Relaxed surfaces of Cs4Sb2ICl10Br (Cmmm)

Miller indices refer to the conventional cell with roughly a = 10.8 Å, b = 10.7 Å, c = 20.8 Å. A slab's termination, or an adsorbate's site, needn't be the most stable one. Unless it was free, the lattice is the bulk crystal's, which may come from another functional.

A (112) slab (4 Br, 40 Cl, 16 Cs, 4 I and 8 Sb atoms), relaxed in r2SCAN:
72
Lattice="7.6839 0 0 -0.0839 25.943 0 0 0 26.1691" pbc="T T F"
I 0.005 10.277 7.774
Cl 3.881 4.153 8.301
Cl 2.129 7.155 8.309
Cl 5.603 7.171 8.309
Cs 3.847 10.829 8.401
Cl 1.864 13.904 8.425
Cl 5.801 13.895 8.436
Cs 0.033 3.735 8.454
Cs -0.04 16.933 8.695
Cl 3.781 17.156 8.658
Br 5.674 20.285 8.662
Cl 1.913 0.737 8.752
Cl 5.84 0.725 8.752
Cl 1.992 20.225 8.822
Cl -0.04 23.54 8.855
Cs 3.768 23.61 8.98
Sb 3.872 6.165 9.656
Sb -0.001 12.67 9.722
Sb 3.804 19.142 10.134
Sb -0.05 25.623 10.237
Cl 2.181 5.163 11.085
Cl 5.575 5.178 11.084
Cl 3.864 8.134 11.081
Cl 1.846 11.516 11.218
Cl 5.852 11.511 11.227
Cs 0.026 8.443 11.347
Cl 0.002 14.599 11.388
Cs 3.825 14.581 11.376
Cl 5.591 18.074 11.526
Cs 3.879 1.6 11.648
Br 1.969 18.001 11.669
Cl 3.832 21.116 11.665
Cl 1.799 24.547 11.77
Cl 5.795 24.539 11.763
Cs -0.029 21.363 11.885
I 0.036 2.219 12.024
I 0.048 5.518 14.145
Cs 0.029 12.317 14.284
Cl 1.889 9.141 14.406
Cl 5.885 9.132 14.399
Cs 3.889 6.137 14.521
Cl 3.852 12.564 14.504
Br 5.715 15.679 14.5
Cl 2.093 15.606 14.643
Cl -0.002 19.081 14.781
Cs 3.858 19.099 14.793
Cs -0.026 25.236 14.822
Cl 1.832 22.168 14.942
Cl 5.838 22.163 14.951
Cl 2.193 2.559 15.085
Cl 5.587 2.574 15.084
Cl 3.82 25.546 15.088
Sb 0.05 8.057 15.932
Sb 3.879 14.537 16.035
Sb 0.001 21.01 16.448
Sb 3.896 1.572 16.513
Cs 3.916 10.07 17.189
Cl 0.04 10.14 17.314
Cl 5.692 13.455 17.347
Cl 1.928 7.012 17.417
Cl 5.855 6.999 17.417
Br 2.01 13.394 17.507
Cl 3.903 16.524 17.511
Cs 0.04 16.746 17.474
Cs 0.051 4.002 17.715
Cl 1.883 19.785 17.733
Cl 5.819 19.775 17.745
Cs 3.837 22.851 17.768
Cl 2.165 0.566 17.86
Cl 5.638 0.582 17.86
Cl 3.887 3.584 17.868
I -0.005 23.403 18.395

A (112) slab (4 Br, 40 Cl, 16 Cs, 4 I and 8 Sb atoms), relaxed in r2SCAN with the first 40 atoms held:
72
Lattice="7.6839 0 0 -0.0839 25.943 0 0 0 31.5345" pbc="T T F"
Sb 0.042 16.458 12.643
Sb 0.084 3.567 12.701
Sb 3.905 10.013 12.672
Sb 3.863 22.984 12.672
Cl 2.167 21.974 14.046
Cl 5.57 21.978 14.04
Cs 3.926 5.503 14.125
Cl 5.658 8.98 14.077
Cl 3.905 11.991 14.127
Cl 1.907 15.343 14.125
Cl 5.872 15.335 14.131
Cs 3.884 18.384 14.059
Cl 3.863 24.943 14.112
Cl 1.949 2.484 14.208
Cl 5.914 2.481 14.217
Cl 0.084 5.614 14.206
Br 2.055 8.911 14.171
Cs 0.063 12.246 14.314
Cs 0.021 25.308 14.381
I 0.042 18.946 14.471
I 0.042 22.471 17.063
Cs 0.105 3.228 17.22
Cs 0.063 16.109 17.154
Cl 0.084 9.86 17.328
Cl 1.938 12.992 17.317
Cl 5.902 12.989 17.326
Cl 1.98 0.138 17.404
Cl 5.944 0.131 17.409
Cl 3.947 3.483 17.408
Br 5.797 6.563 17.364
Cs 3.926 9.97 17.409
Cl 3.905 16.474 17.422
Cl 2.193 6.494 17.458
Cl 2.198 19.438 17.495
Cl 5.601 19.443 17.489
Cs 3.884 23.032 17.476
Sb 0.084 11.907 18.833
Sb 3.947 5.461 18.863
Sb 3.905 18.433 18.863
Sb 0.042 24.958 18.892
Cs 0.092 4.116 8.492
I 0.094 1.14 10.53
Cl 5.877 4.747 11.122
Cl 1.965 4.758 11.129
Br 5.825 11.125 11.141
Cl 3.904 7.942 11.202
Cl 5.895 17.348 11.21
Cl 1.865 17.363 11.208
Cl 3.864 21.102 11.234
Cl 2.053 11.055 11.281
Cl 0.049 14.366 11.33
Cs 0.022 7.901 11.446
Cs 3.857 14.369 11.369
Cl 2.159 24.086 11.383
Cl 5.559 24.091 11.377
Cs 3.935 1.411 11.52
Cs 3.917 14.063 20.015
Cs 0.146 7.572 20.089
Cl 0.119 1.108 20.204
Cs 3.995 1.105 20.165
Cl 2.209 17.326 20.157
Cl 5.609 17.331 20.152
Cl 5.799 4.419 20.254
Cl 3.948 7.532 20.332
Cl 3.904 20.315 20.301
Cl 1.872 24.069 20.324
Cl 5.903 24.054 20.326
Br 2.026 4.349 20.393
Cl 1.975 10.727 20.413
Cl 5.887 10.716 20.405
I 0.074 14.333 21.004
Cs 0.076 11.358 23.042

A (111) slab (4 Br, 40 Cl, 16 Cs, 4 I and 8 Sb atoms), relaxed in r2SCAN with the first 40 atoms held:
72
Lattice="7.6839 0 0 -0.042 22.2692 0 0 0 32.4715" pbc="T T F"
Cs 0.021 5.776 12.547
Cs 3.842 17.016 12.585
Cl 0 17.145 12.633
Cl 3.863 6.201 12.703
Sb 3.863 8.483 13.542
Cl 1.865 14.139 13.505
Cl 5.83 14.139 13.514
Cl 1.896 2.828 13.57
Cl 5.86 2.828 13.579
Cl 3.863 10.765 14.381
Cs 0.021 11.191 14.537
Cl 0 22.091 14.451
Cs 3.842 22.22 14.498
Cl 2.167 7.895 15.142
Cl 5.57 7.898 15.136
Sb 0.042 2.207 15.328
Br 5.713 18.934 15.402
Cl 2.11 18.894 15.511
Cs 3.884 4.45 16.153
Cs 0.021 15.69 16.191
Cl 3.863 15.988 16.301
I 0.042 5.104 16.393
Cl 1.907 1.547 17.062
Cl 5.872 1.542 17.07
Sb 3.863 18.292 17.148
Cl 1.896 12.774 17.226
Cl 5.86 12.768 17.234
I 0.042 9.211 17.903
Cl 3.863 20.597 17.995
Cs 3.884 9.865 18.143
Cs 0.021 20.894 18.104
Cl 5.616 17.691 18.785
Br 2.013 17.651 18.894
Sb 0.042 12.109 18.968
Cl 2.198 6.418 19.16
Cl 5.601 6.421 19.153
Cs 0.063 3.125 19.758
Cs 3.884 14.365 19.797
Cl 0.042 14.494 19.845
Cl 3.905 3.55 19.915
Br 5.643 21.547 8.258
Cl 1.906 21.469 8.492
Cl 3.783 18.547 9.179
Cs 7.635 18.364 9.262
Sb 3.786 20.887 9.992
Cl 1.857 15.464 10.068
Cl 5.811 15.451 10.075
I 0.005 11.881 10.605
Cl 3.835 0.933 10.928
Cs 3.846 12.56 11.046
Cs 7.664 0.86 11.11
Sb 0 14.758 11.718
Cl 5.587 20.258 11.655
Br 1.993 20.194 11.852
Cl 2.13 9.094 11.962
Cl 5.587 9.097 11.956
Cl 1.919 11.433 20.677
Cl 5.855 11.428 20.681
Cl 1.904 0.278 20.797
Cl 5.932 0.284 20.801
Sb 3.904 5.829 20.776
Cl 0.03 19.576 21.522
Cs 3.899 19.747 21.537
Cl 3.902 8.125 21.591
Cs 0.052 8.497 21.599
Cl 5.639 5.211 22.35
Cl 2.177 5.206 22.355
Sb 0.037 21.842 22.595
Cs 3.918 1.825 23.276
I 0.076 2.408 23.718
Cl 1.918 21.147 24.116
Cl 5.845 21.152 24.126

A (110) slab (4 Br, 40 Cl, 16 Cs, 4 I and 8 Sb atoms), relaxed in r2SCAN with the first 28 atoms held:
72
Lattice="7.6839 0 0 0 20.9016 0 0 0 31.6302" pbc="T T F"
Cl 0.042 2.635 13.892
Cs 3.884 2.772 13.892
Sb 0.042 5.176 13.892
Cs 3.884 7.566 13.892
I 0.042 8.263 13.892
I 0.042 12.639 13.892
Cs 3.884 13.335 13.892
Sb 0.042 15.726 13.892
Cs 3.884 18.129 13.892
Cl 0.042 18.267 13.892
Cl 1.907 5.155 15.747
Cl 1.907 15.746 15.747
Cl 5.872 5.153 15.756
Cl 5.872 15.749 15.756
Br 5.755 0 15.874
Cl 2.152 0 15.99
Cl 2.198 10.451 16.036
Cl 5.601 10.451 16.029
Sb 3.905 0 17.734
Cl 3.905 2.456 17.734
Cs 0.063 2.772 17.734
Cs 0.063 7.566 17.734
Cl 3.905 8.019 17.734
Sb 3.905 10.451 17.734
Cl 3.905 12.882 17.734
Cs 0.063 13.335 17.734
Cs 0.063 18.129 17.734
Cl 3.905 18.446 17.734
Br 5.699 0 8.282
Cl 2.111 10.451 8.286
Cl 5.66 10.451 8.285
Cl 1.947 0 8.51
Cl 3.886 8.001 10.001
Sb 3.886 10.451 9.956
Cl 3.886 12.9 10.001
Sb 3.824 0 10.126
Cl 3.829 2.488 10.187
Cs 0.043 7.822 10.181
Cs 0.043 13.079 10.181
Cl 3.829 18.414 10.187
Cs 7.667 2.531 10.374
Cs 7.667 18.37 10.374
Cl 2.173 10.451 11.712
Cl 5.599 10.451 11.711
Cl 5.621 0 11.917
Cl 1.871 5.193 11.952
Cl 5.878 5.2 11.963
Cl 1.871 15.708 11.952
Cl 5.878 15.701 11.963
Br 2.03 0 12.112
Cl 2.207 10.451 19.446
Cl 5.612 10.451 19.44
Cl 5.682 0 19.519
Br 2.028 0 19.636
Cl 1.9 5.356 19.723
Cl 5.929 5.363 19.725
Cl 1.9 15.546 19.723
Cl 5.929 15.538 19.725
Cl 0.068 2.895 21.424
Cs 3.938 2.935 21.353
Cl 0.068 18.007 21.424
Cs 3.938 17.967 21.353
Cs 3.915 7.617 21.53
Cs 3.915 13.285 21.53
Sb 0.076 5.366 21.656
Sb 0.076 15.535 21.656
I 0.075 8.473 21.784
I 0.075 12.428 21.784
Cl 1.948 5.19 23.312
Cl 5.892 5.2 23.318
Cl 1.948 15.712 23.312
Cl 5.892 15.702 23.318
